Relaxed structures: Fm-3m Ir(110) on P63/mcm Hf5Al3N(10-10)

4 cells of Ir(110) on 1 of Hf5Al3N(10-10), with [1-10] along [0001]; the film is strained by +4.8% and +3.9% in the plane and −1.8% along its normal. The learned potential PET-MAD placed the film on the substrate, for up to three pairs of terminations. DFT then relaxed up to 6 Å on each side of the interface, with the rest of the substrate held and the rest of the film rigid, and the same atoms of each slab alone.

The interface (Al12Hf20Ir36N4), relaxed in r2SCAN+rVV10:
72
Lattice="5.6287 0 0 0 8.0311 0 0 0 38.4" pbc="T T F"
Al 1.414 2.462 6.919
Al 4.224 5.57 6.921
Hf 0.001 0 7.499
Hf 2.816 0 7.498
Hf 4.223 3.095 8.305
Hf 1.41 4.934 8.306
Al 4.221 0.77 9.83
Hf 1.41 2.196 9.812
N 0.001 4.013 9.845
N 2.816 4.015 9.843
Hf 4.225 5.831 9.813
Al 1.408 7.258 9.83
Hf 4.224 3.109 11.418
Hf 1.409 4.923 11.416
Hf 0 0 12.148
Hf 2.814 0 12.148
Al 1.407 2.395 12.637
Al 4.221 5.636 12.637
Al 4.221 1.621 13.977
Al 1.407 6.41 13.977
Hf 0 4.016 14.466
Hf 2.814 4.016 14.466
Hf 1.439 0.867 15.234
Hf 4.253 7.165 15.234
Al 1.345 3.182 16.672
Al 4.159 4.849 16.672
Hf 4.263 1.822 16.819
Hf 1.448 6.209 16.819
N 0.092 0.035 16.882
N 2.906 7.996 16.882
Hf 1.549 0.858 18.458
Hf 4.364 7.174 18.458
Hf 2.735 3.806 18.854
Hf 5.549 4.225 18.853
Al 4.464 1.755 19.824
Al 1.649 6.276 19.824
Ir 0.504 0.18 20.869
Ir 3.317 7.852 20.868
Ir 1.066 4.011 21.058
Ir 3.881 4.021 21.058
Ir 2.3 1.964 22.226
Ir 5.114 6.068 22.226
Ir 5.127 2.074 22.362
Ir 2.314 5.957 22.362
Ir 0.891 0.015 23.57
Ir 3.705 8.017 23.57
Ir 0.84 4.025 23.67
Ir 3.655 4.007 23.67
Ir 2.289 1.995 24.937
Ir 5.104 6.039 24.936
Ir 5.087 2.005 24.979
Ir 2.273 6.03 24.979
Ir 0.873 0 26.287
Ir 3.687 0 26.287
Ir 0.873 4.015 26.287
Ir 3.687 4.015 26.287
Ir 2.279 2.007 27.602
Ir 5.094 2.007 27.602
Ir 2.279 6.023 27.602
Ir 5.094 6.023 27.602
Ir 0.876 0.004 28.941
Ir 3.69 0.004 28.941
Ir 0.876 4.019 28.941
Ir 3.69 4.019 28.941
Ir 2.284 2.007 30.366
Ir 5.098 2.007 30.366
Ir 2.284 6.022 30.366
Ir 5.098 6.022 30.366
Ir 0.875 4.013 31.466
Ir 3.689 4.013 31.466
Ir 0.875 8.029 31.466
Ir 3.689 8.029 31.466

The strained slab of Fm-3m Ir(110) alone (Ir36), relaxed in r2SCAN+rVV10:
36
Lattice="5.6287 0 0 0 8.0311 0 0 0 24" pbc="T T F"
Ir 0.894 0.001 6.865
Ir 3.709 0.001 6.865
Ir 0.894 4.017 6.865
Ir 3.709 4.017 6.865
Ir 2.301 2.009 7.946
Ir 5.115 2.009 7.946
Ir 2.301 6.024 7.946
Ir 5.115 6.024 7.946
Ir 0.894 0.003 9.384
Ir 3.708 0.003 9.384
Ir 0.894 4.018 9.384
Ir 3.708 4.018 9.384
Ir 2.302 2.011 10.683
Ir 5.116 2.011 10.683
Ir 2.302 6.026 10.683
Ir 5.116 6.026 10.683
Ir 0.894 0.001 12.003
Ir 3.708 0.001 12.003
Ir 0.894 4.017 12.003
Ir 3.708 4.017 12.003
Ir 2.301 2.009 13.318
Ir 5.115 2.009 13.318
Ir 2.301 6.024 13.318
Ir 5.115 6.024 13.318
Ir 0.897 0.005 14.657
Ir 3.712 0.005 14.657
Ir 0.897 4.021 14.657
Ir 3.712 4.021 14.657
Ir 2.305 2.008 16.082
Ir 5.12 2.008 16.082
Ir 2.305 6.024 16.082
Ir 5.12 6.024 16.082
Ir 0.896 4.014 17.182
Ir 3.711 4.014 17.182
Ir 0.896 8.03 17.182
Ir 3.711 8.03 17.182
